Relaxed structures: Al0.1875Ga0.8125As/Al0.5625Ga0.4375As0.8125Sb0.1875 on GaAs(001)

Each layer is strained to the substrate's lattice, and an alloy is one quasirandom cell.

A superlattice of the two layers (Al19As43Ga29Sb5), relaxed in r2SCAN:
96
Lattice="7.9917 0 0 0 7.9917 0 0 0 34.4911" pbc="T T T"
Al 7.989 7.983 0.644
Ga 0.026 3.998 0.679
Ga 4.004 7.904 0.736
Ga 3.974 4.076 0.764
As 6.014 4.014 2.109
As 1.978 7.971 2.104
As 6.019 7.968 2.109
As 1.98 4.013 2.152
Ga 2 1.986 3.518
Ga 5.993 1.996 3.505
Ga 6.018 5.991 3.548
Ga 1.977 6.003 3.559
As 3.999 1.994 4.932
As 7.989 1.994 4.935
As 4 5.995 4.94
As 7.99 5.996 4.986
Ga 3.999 0 6.358
Al 7.99 0.011 6.364
Al 0 3.983 6.36
Ga 3.996 3.993 6.353
As 1.999 0.003 7.772
As 5.994 0.003 7.771
As 2 3.991 7.77
As 5.993 3.992 7.77
Ga 2.003 1.999 9.19
Ga 5.989 1.997 9.186
Ga 2.001 5.992 9.185
Ga 5.99 5.994 9.182
As 3.999 1.995 10.6
As 7.989 1.993 10.598
As 3.999 5.997 10.6
As 7.989 5.999 10.598
Al 0.002 0.001 12.019
Ga 3.994 0.003 12.017
Ga 4.006 3.993 12
Ga 7.981 3.996 12
As 2.001 0.005 13.434
As 5.991 0.005 13.429
As 2.001 3.994 13.386
As 5.99 3.993 13.431
Ga 1.999 2.028 14.826
Ga 2.011 5.968 14.81
Ga 5.983 5.997 14.838
Ga 5.991 1.997 14.855
As 0.014 5.977 16.212
As 0.014 2.017 16.258
As 3.979 2.016 16.265
As 3.983 5.981 16.261
Al 3.893 0.004 17.649
Al 0.095 7.969 17.604
Ga 4.003 3.998 17.713
Al 7.982 4.023 17.672
As 1.974 4.024 19.092
As 6.017 4.032 19.142
As 1.973 7.965 19.151
Sb 6.01 7.971 19.151
Al 1.905 2.032 20.486
Ga 6.096 2.097 20.616
Al 1.99 5.956 20.593
Al 5.993 5.898 20.72
As 0.051 2.04 22.07
Sb 3.969 2.021 22.062
As 3.954 5.94 22.077
As 0.035 5.958 22.079
Al 0.097 0.003 23.446
Al 3.882 7.88 23.535
Ga 0.019 3.998 23.562
Ga 3.987 4.059 23.636
As 1.984 4.017 25.011
As 6.012 4.018 25.023
As 1.968 7.981 25.021
Sb 6.006 7.985 25.008
Ga 1.997 2.031 26.421
Al 1.986 5.978 26.442
Ga 5.994 2.089 26.519
Ga 6.01 5.918 26.544
As 0.034 2.036 27.9
As 3.962 2.034 27.898
As 0.041 5.953 27.9
As 3.963 5.96 27.9
Al 0.09 7.978 29.243
Al 3.9 0.003 29.269
Al 0.026 4.009 29.361
Ga 3.972 3.995 29.38
As 1.982 4.016 30.816
As 6.011 4.026 30.776
As 1.98 7.966 30.776
Sb 6.005 7.978 30.786
Al 1.904 1.99 32.167
Ga 6.088 2.1 32.255
Al 5.99 5.896 32.349
Al 1.996 5.994 32.265
As 0.029 2.011 33.726
Sb 3.981 2.01 33.727
As 0.018 5.976 33.723
As 3.974 5.974 33.735
